Relaxed structures: P63mc BeO(10-10) on Pnma CsPbBr3(010)

6 cells of BeO(10-10) on 1 of CsPbBr3(010), with [1-210] along [001]; the film is strained by −1.6% and −3.5% in the plane and +1.1% along its normal. The learned potential PET-MAD placed the film on the substrate, for up to three pairs of terminations. DFT then relaxed up to 6 Å on each side of the interface, with the rest of the substrate held and the rest of the film rigid, and the same atoms of each slab alone.

The interface (84 Be, 24 Br, 8 Cs, 84 O and 8 Pb atoms), relaxed in r2SCAN+rVV10:
208
Lattice="7.9385 0 0 0 8.429 0 0 0 51.2" pbc="T T F"
Br 0.334 0.029 6.61
Br 3.622 4.257 6.614
Cs 7.91 3.66 6.897
Cs 4.011 7.874 6.897
Br 5.485 1.664 9.216
Br 6.424 5.88 9.218
Pb 3.96 4.213 9.537
Pb 0.011 8.424 9.533
Br 1.503 2.573 10.006
Br 2.468 6.785 10.006
Cs 3.791 0.582 12.568
Br 4.482 4.184 12.568
Cs 0.179 4.796 12.568
Br 7.426 8.398 12.568
Br 1.507 2.561 15.099
Br 2.463 6.776 15.099
Pb 0 0 15.507
Pb 3.969 4.215 15.507
Br 5.476 1.653 15.916
Br 6.432 5.868 15.916
Br 0.513 0.031 18.447
Cs 7.76 3.633 18.447
Br 3.457 4.245 18.447
Cs 4.148 7.847 18.447
Br 5.476 1.653 20.977
Br 6.432 5.868 20.977
Pb 0 0 21.386
Pb 3.969 4.215 21.386
Br 1.507 2.561 21.794
Br 2.463 6.776 21.794
Br 4.389 4.221 24.341
Cs 0.121 4.748 24.336
Br 7.43 8.412 24.288
Cs 3.774 0.522 24.358
Br 1.687 2.546 26.851
Br 2.199 6.682 26.961
Pb 0.003 0.182 27.228
Pb 3.969 4.358 27.342
Br 5.505 1.889 27.417
Br 6.233 6.249 27.389
O 0.255 4.111 29.73
O 2.922 4.071 29.698
O 5.526 4.085 29.725
O 0.256 8.284 29.703
O 2.903 8.337 29.745
Be 5.555 2.556 29.781
Be 5.575 6.802 29.811
O 5.564 8.303 29.78
Be 2.901 2.575 29.947
Be 2.905 6.854 29.89
Be 0.256 2.646 29.954
Be 0.253 6.782 29.958
Be 1.595 0.382 30.438
Be 4.238 0.38 30.422
Be 1.577 4.6 30.4
Be 6.86 4.593 30.407
O 4.226 6.206 30.443
Be 6.856 0.378 30.462
O 1.568 1.996 30.499
O 4.232 1.997 30.496
O 6.882 1.995 30.482
Be 4.24 4.589 30.466
O 1.596 6.211 30.487
O 6.872 6.204 30.523
Be 1.581 2.51 32.112
Be 4.238 2.502 32.088
Be 6.864 2.508 32.089
O 1.589 4.107 32.053
O 4.225 4.108 32.064
O 6.87 4.102 32.062
Be 1.587 6.718 32.104
Be 4.235 6.726 32.076
Be 6.867 6.718 32.101
O 1.575 8.319 32.06
O 4.227 8.319 32.072
O 6.884 8.322 32.073
Be 2.908 0.382 32.847
Be 5.549 0.381 32.85
Be 0.257 4.595 32.842
Be 5.554 4.598 32.85
Be 0.26 0.386 32.856
O 0.257 2.001 32.865
O 2.907 1.999 32.862
O 5.551 1.996 32.865
Be 2.904 4.6 32.851
O 0.261 6.211 32.865
O 2.91 6.214 32.858
O 5.547 6.212 32.864
Be 0.259 2.5 34.425
Be 2.905 2.5 34.425
Be 5.551 2.5 34.425
O 0.259 4.105 34.416
O 2.905 4.105 34.416
O 5.551 4.105 34.416
Be 0.259 6.714 34.425
Be 2.905 6.714 34.425
Be 5.551 6.714 34.425
O 0.259 8.32 34.416
O 2.905 8.32 34.416
O 5.551 8.32 34.416
Be 1.582 0.393 35.213
Be 4.228 0.393 35.213
Be 6.875 0.393 35.213
O 1.582 1.998 35.223
O 4.228 1.998 35.223
O 6.875 1.998 35.223
Be 1.582 4.607 35.213
Be 4.228 4.607 35.213
Be 6.875 4.607 35.213
O 1.582 6.213 35.223
O 4.228 6.213 35.223
O 6.875 6.213 35.223
Be 1.582 2.5 36.78
Be 4.228 2.5 36.78
Be 6.874 2.5 36.78
O 1.582 4.105 36.771
O 4.228 4.105 36.771
O 6.875 4.105 36.771
Be 1.582 6.714 36.78
Be 4.228 6.714 36.78
Be 6.874 6.714 36.78
O 1.582 8.32 36.771
O 4.228 8.32 36.771
O 6.875 8.32 36.771
Be 0.259 0.393 37.567
Be 2.905 0.393 37.567
Be 5.551 0.393 37.567
O 0.259 1.998 37.577
O 2.905 1.998 37.577
O 5.551 1.998 37.577
Be 0.259 4.607 37.567
Be 2.905 4.607 37.567
Be 5.551 4.607 37.567
O 0.259 6.213 37.577
O 2.905 6.213 37.577
O 5.551 6.213 37.577
Be 0.259 2.5 39.134
Be 2.905 2.5 39.134
Be 5.551 2.5 39.134
O 0.259 4.105 39.125
O 2.905 4.105 39.125
O 5.551 4.105 39.125
Be 0.259 6.714 39.134
Be 2.905 6.714 39.134
Be 5.551 6.714 39.134
O 0.259 8.32 39.125
O 2.905 8.32 39.125
O 5.551 8.32 39.125
Be 1.582 0.393 39.922
Be 4.228 0.393 39.922
Be 6.875 0.393 39.922
O 1.582 1.998 39.931
O 4.228 1.998 39.931
O 6.875 1.998 39.931
Be 1.582 4.607 39.922
Be 4.228 4.607 39.922
Be 6.875 4.607 39.922
O 1.582 6.213 39.931
O 4.228 6.213 39.931
O 6.875 6.213 39.931
Be 1.582 2.49 41.497
Be 4.228 2.49 41.497
Be 6.875 2.49 41.497
O 1.582 4.103 41.475
O 4.228 4.103 41.475
O 6.875 4.103 41.475
Be 1.582 6.705 41.497
Be 4.228 6.705 41.497
Be 6.875 6.705 41.497
O 1.582 8.317 41.475
O 4.228 8.317 41.475
O 6.875 8.317 41.475
Be 0.259 0.404 42.227
Be 2.905 0.404 42.227
Be 5.551 0.404 42.227
Be 0.259 4.618 42.227
Be 2.905 4.618 42.227
Be 5.551 4.618 42.227
O 0.259 1.997 42.278
O 2.905 1.997 42.278
O 5.551 1.997 42.278
O 0.259 6.212 42.278
O 2.905 6.212 42.278
O 5.551 6.212 42.278
O 0.258 4.103 43.838
O 2.905 4.103 43.838
O 5.551 4.103 43.838
O 0.258 8.318 43.838
O 2.905 8.318 43.838
O 5.551 8.318 43.838
Be 0.257 2.492 43.936
Be 2.903 2.492 43.936
Be 5.549 2.492 43.936
Be 0.257 6.706 43.936
Be 2.903 6.706 43.936
Be 5.549 6.706 43.936
Be 1.581 0.525 44.362
Be 4.227 0.525 44.362
Be 6.873 0.525 44.362
Be 1.581 4.739 44.362
Be 4.227 4.739 44.362
Be 6.873 4.739 44.362
O 1.58 1.991 44.619
O 4.226 1.991 44.619
O 6.872 1.991 44.619
O 1.58 6.205 44.619
O 4.226 6.205 44.619
O 6.872 6.205 44.619

The strained slab of P63mc BeO(10-10) alone (84 Be and 84 O atoms), relaxed in r2SCAN+rVV10:
168
Lattice="7.9385 0 0 0 8.429 0 0 0 28" pbc="T T F"
O 0.258 4.098 6.543
O 2.904 4.098 6.543
O 5.551 4.098 6.543
O 0.258 8.313 6.543
O 2.904 8.313 6.543
O 5.551 8.313 6.543
Be 0.258 2.634 6.788
Be 2.904 2.634 6.788
Be 5.551 2.634 6.787
Be 0.258 6.849 6.788
Be 2.904 6.849 6.788
Be 5.551 6.849 6.788
Be 1.581 0.388 7.219
Be 4.227 0.388 7.219
Be 6.874 0.388 7.219
Be 1.581 4.602 7.219
Be 4.227 4.602 7.219
Be 6.874 4.602 7.219
O 1.581 2.002 7.318
O 4.227 2.002 7.318
O 6.874 2.002 7.318
O 1.581 6.216 7.318
O 4.228 6.216 7.318
O 6.874 6.216 7.318
Be 1.582 2.511 8.934
Be 4.228 2.511 8.934
Be 6.874 2.511 8.934
O 1.582 4.107 8.888
O 4.228 4.107 8.888
O 6.874 4.107 8.888
Be 1.582 6.726 8.934
Be 4.228 6.726 8.934
Be 6.874 6.726 8.934
O 1.582 8.322 8.888
O 4.228 8.322 8.888
O 6.874 8.322 8.888
Be 0.259 0.383 9.669
Be 2.905 0.383 9.67
Be 5.551 0.383 9.67
O 0.259 2 9.692
O 2.905 2 9.692
O 5.551 2 9.692
Be 0.259 4.598 9.669
Be 2.905 4.598 9.67
Be 5.551 4.598 9.67
O 0.259 6.214 9.692
O 2.905 6.214 9.692
O 5.551 6.214 9.692
O 0.259 4.108 11.243
O 2.905 4.108 11.243
O 5.551 4.108 11.243
O 0.259 8.322 11.243
O 2.905 8.322 11.243
O 5.551 8.322 11.243
Be 0.259 2.502 11.252
Be 2.905 2.502 11.252
Be 5.551 2.502 11.252
Be 0.259 6.717 11.252
Be 2.905 6.717 11.252
Be 5.551 6.717 11.252
Be 1.582 0.395 12.039
Be 4.228 0.395 12.039
Be 6.874 0.395 12.039
O 1.582 2.001 12.049
O 4.228 2.001 12.049
O 6.874 2.001 12.049
Be 1.582 4.61 12.039
Be 4.228 4.61 12.039
Be 6.874 4.61 12.039
O 1.582 6.215 12.049
O 4.228 6.215 12.049
O 6.874 6.215 12.049
Be 1.582 2.502 13.606
Be 4.228 2.502 13.606
Be 6.874 2.502 13.606
O 1.582 4.108 13.597
O 4.228 4.108 13.597
O 6.874 4.108 13.597
Be 1.582 6.717 13.606
Be 4.228 6.717 13.606
Be 6.874 6.717 13.606
O 1.582 8.322 13.597
O 4.228 8.322 13.597
O 6.874 8.322 13.597
Be 0.259 0.395 14.394
Be 2.905 0.395 14.394
Be 5.551 0.395 14.394
O 0.259 2.001 14.403
O 2.905 2.001 14.403
O 5.551 2.001 14.403
Be 0.259 4.61 14.394
Be 2.905 4.61 14.394
Be 5.551 4.61 14.394
O 0.259 6.215 14.403
O 2.905 6.215 14.403
O 5.551 6.215 14.403
Be 0.259 2.502 15.96
Be 2.905 2.502 15.96
Be 5.551 2.502 15.96
O 0.259 4.108 15.951
O 2.905 4.108 15.951
O 5.551 4.108 15.951
Be 0.259 6.717 15.96
Be 2.905 6.717 15.96
Be 5.551 6.717 15.96
O 0.259 8.322 15.951
O 2.905 8.322 15.951
O 5.551 8.322 15.951
Be 1.582 0.395 16.748
Be 4.228 0.395 16.748
Be 6.874 0.395 16.748
Be 1.582 4.61 16.748
Be 4.228 4.61 16.748
Be 6.874 4.61 16.748
O 1.582 2.001 16.758
O 4.228 2.001 16.758
O 6.874 2.001 16.758
O 1.582 6.215 16.758
O 4.228 6.215 16.758
O 6.874 6.215 16.758
Be 1.582 2.493 18.323
Be 4.228 2.493 18.323
Be 6.874 2.493 18.323
O 1.582 4.105 18.301
O 4.228 4.105 18.301
O 6.874 4.105 18.301
Be 1.582 6.707 18.323
Be 4.228 6.707 18.323
Be 6.874 6.707 18.323
O 1.582 8.32 18.301
O 4.228 8.32 18.301
O 6.874 8.32 18.301
Be 0.259 0.406 19.053
Be 2.905 0.406 19.053
Be 5.551 0.406 19.053
O 0.259 2 19.104
O 2.905 2 19.104
O 5.551 2 19.104
Be 0.259 4.621 19.053
Be 2.905 4.621 19.053
Be 5.551 4.621 19.053
O 0.259 6.214 19.104
O 2.905 6.214 19.104
O 5.551 6.214 19.104
O 0.258 4.106 20.665
O 2.904 4.106 20.665
O 5.55 4.106 20.665
O 0.258 8.32 20.665
O 2.904 8.32 20.665
O 5.55 8.32 20.665
Be 0.257 2.494 20.762
Be 2.903 2.494 20.762
Be 5.549 2.494 20.762
Be 0.257 6.709 20.762
Be 2.903 6.709 20.762
Be 5.549 6.709 20.762
Be 1.581 0.527 21.188
Be 4.227 0.527 21.188
Be 6.873 0.527 21.188
Be 1.581 4.742 21.188
Be 4.227 4.742 21.188
Be 6.873 4.742 21.188
O 1.579 1.993 21.445
O 4.226 1.993 21.445
O 6.872 1.993 21.445
O 1.579 6.208 21.445
O 4.226 6.208 21.445
O 6.872 6.208 21.445

The interface (84 Be, 24 Br, 8 Cs, 84 O and 8 Pb atoms), relaxed in r2SCAN+rVV10:
208
Lattice="7.9385 0 0 0 8.429 0 0 0 51.2" pbc="T T F"
Br 1.505 2.503 6.575
Br 2.477 6.724 6.575
Pb 3.928 4.142 6.797
Pb 0.044 8.354 6.797
Br 5.606 1.722 7.356
Br 6.309 5.936 7.363
Br 0.515 0.004 9.623
Br 3.457 4.221 9.627
Cs 7.768 3.653 9.674
Cs 4.153 7.87 9.672
Br 5.476 1.653 12.22
Br 6.432 5.868 12.22
Pb 0 0 12.628
Pb 3.969 4.215 12.628
Br 1.507 2.561 13.036
Br 2.463 6.776 13.036
Cs 3.791 0.582 15.567
Br 4.482 4.184 15.567
Cs 0.179 4.796 15.567
Br 7.426 8.398 15.567
Br 1.507 2.561 18.098
Br 2.463 6.776 18.098
Pb 0 0 18.506
Pb 3.969 4.215 18.506
Br 5.476 1.653 18.915
Br 6.432 5.868 18.915
Br 0.513 0.031 21.446
Cs 7.76 3.633 21.446
Br 3.457 4.245 21.446
Cs 4.148 7.847 21.446
Br 5.51 1.695 23.906
Br 6.443 5.91 23.911
Pb 7.936 0.041 24.403
Pb 4.022 4.256 24.4
Br 1.542 2.58 24.704
Br 2.482 6.803 24.707
Cs 3.788 0.754 27.063
Cs 0.26 4.964 27.057
Br 4.527 4.21 27.357
Br 7.47 8.424 27.365
O 2.083 2.029 29.716
O 4.717 2.008 29.743
O 2.066 6.244 29.717
O 7.37 6.223 29.745
O 7.367 2.06 29.767
Be 4.715 3.527 29.798
O 4.721 6.274 29.767
Be 7.369 7.743 29.794
Be 2.087 3.493 30.002
Be 2.062 7.706 30.007
Be 4.735 7.72 30.049
Be 7.353 3.505 30.052
Be 0.75 1.521 30.409
Be 6.043 1.531 30.431
Be 3.399 5.736 30.408
Be 6.044 5.746 30.432
Be 3.403 1.542 30.458
O 0.761 4.135 30.519
O 3.405 4.125 30.51
O 6.019 4.131 30.511
Be 0.746 5.757 30.457
O 0.743 8.339 30.507
O 3.388 8.349 30.518
O 6.067 8.345 30.514
O 0.757 2.024 32.083
O 3.397 2.026 32.085
O 6.041 2.025 32.089
Be 0.756 3.618 32.142
Be 3.411 3.627 32.115
Be 6.024 3.622 32.117
O 0.753 6.241 32.085
O 3.393 6.239 32.083
O 6.046 6.239 32.089
Be 0.738 7.842 32.114
Be 3.394 7.832 32.142
Be 6.064 7.837 32.116
Be 2.074 1.534 32.871
Be 4.723 1.533 32.869
Be 7.367 1.536 32.867
O 2.079 4.133 32.888
O 4.719 4.135 32.893
O 7.364 4.131 32.883
Be 2.076 5.748 32.871
Be 7.365 5.748 32.869
Be 4.721 5.75 32.867
O 2.071 8.347 32.888
O 4.724 8.345 32.883
O 7.37 8.35 32.893
O 2.076 2.026 34.44
O 4.722 2.026 34.44
O 7.368 2.026 34.44
Be 2.076 3.632 34.449
Be 4.722 3.632 34.449
Be 7.368 3.632 34.449
O 2.076 6.241 34.44
O 4.722 6.241 34.44
O 7.368 6.241 34.44
Be 2.076 7.846 34.449
Be 4.722 7.846 34.449
Be 7.368 7.846 34.449
Be 0.753 1.524 35.237
Be 3.399 1.524 35.237
Be 6.045 1.524 35.237
O 0.753 4.133 35.247
O 3.399 4.133 35.247
O 6.045 4.133 35.247
Be 0.753 5.739 35.237
Be 3.399 5.739 35.237
Be 6.045 5.739 35.237
O 0.753 8.348 35.247
O 3.399 8.348 35.247
O 6.045 8.348 35.247
O 0.753 2.026 36.794
O 3.399 2.026 36.794
O 6.045 2.026 36.794
Be 0.753 3.632 36.804
Be 3.399 3.632 36.804
Be 6.045 3.632 36.804
O 0.753 6.241 36.794
O 3.399 6.241 36.794
O 6.045 6.241 36.794
Be 0.753 7.846 36.804
Be 3.399 7.846 36.804
Be 6.045 7.846 36.804
Be 2.076 1.524 37.591
Be 4.722 1.524 37.591
Be 7.368 1.524 37.591
O 2.076 4.133 37.601
O 4.722 4.133 37.601
O 7.368 4.133 37.601
Be 2.076 5.739 37.591
Be 4.722 5.739 37.591
Be 7.368 5.739 37.591
O 2.076 8.348 37.601
O 4.722 8.348 37.601
O 7.368 8.348 37.601
O 2.076 2.026 39.149
O 4.722 2.026 39.149
O 7.368 2.026 39.149
O 2.076 6.241 39.149
O 4.722 6.241 39.149
O 7.368 6.241 39.149
Be 2.076 3.632 39.158
Be 4.722 3.632 39.158
Be 7.368 3.632 39.158
Be 2.076 7.846 39.158
Be 4.722 7.846 39.158
Be 7.368 7.846 39.158
Be 0.753 1.524 39.946
Be 3.399 1.524 39.946
Be 6.045 1.524 39.946
Be 0.753 5.739 39.946
Be 3.399 5.739 39.946
Be 6.045 5.739 39.946
O 0.753 4.133 39.955
O 3.399 4.133 39.955
O 6.045 4.133 39.955
O 0.753 8.348 39.955
O 3.399 8.348 39.955
O 6.045 8.348 39.955
O 0.753 2.029 41.499
O 3.399 2.029 41.499
O 6.045 2.029 41.499
Be 0.753 3.641 41.521
Be 3.399 3.641 41.521
Be 6.045 3.641 41.521
O 0.753 6.243 41.499
O 3.399 6.243 41.499
O 6.045 6.243 41.499
Be 0.753 7.855 41.521
Be 3.399 7.855 41.521
Be 6.045 7.855 41.521
Be 2.076 1.513 42.251
Be 4.722 1.513 42.251
Be 7.368 1.513 42.251
O 2.076 4.135 42.302
O 4.722 4.135 42.302
O 7.368 4.135 42.302
Be 2.076 5.728 42.251
Be 4.722 5.728 42.251
Be 7.368 5.728 42.251
O 2.076 8.349 42.302
O 4.722 8.349 42.302
O 7.368 8.349 42.302
O 2.075 2.028 43.862
O 4.721 2.028 43.862
O 7.367 2.028 43.862
O 2.075 6.243 43.862
O 4.721 6.243 43.862
O 7.367 6.243 43.862
Be 2.074 3.64 43.96
Be 4.72 3.64 43.96
Be 7.366 3.64 43.96
Be 2.074 7.854 43.96
Be 4.72 7.854 43.96
Be 7.366 7.854 43.96
Be 0.752 1.392 44.386
Be 3.398 1.392 44.386
Be 6.044 1.392 44.386
Be 0.752 5.606 44.386
Be 3.398 5.606 44.386
Be 6.044 5.606 44.386
O 0.75 4.141 44.643
O 3.396 4.141 44.643
O 6.043 4.141 44.643
O 0.75 8.355 44.643
O 3.396 8.355 44.643
O 6.043 8.355 44.643
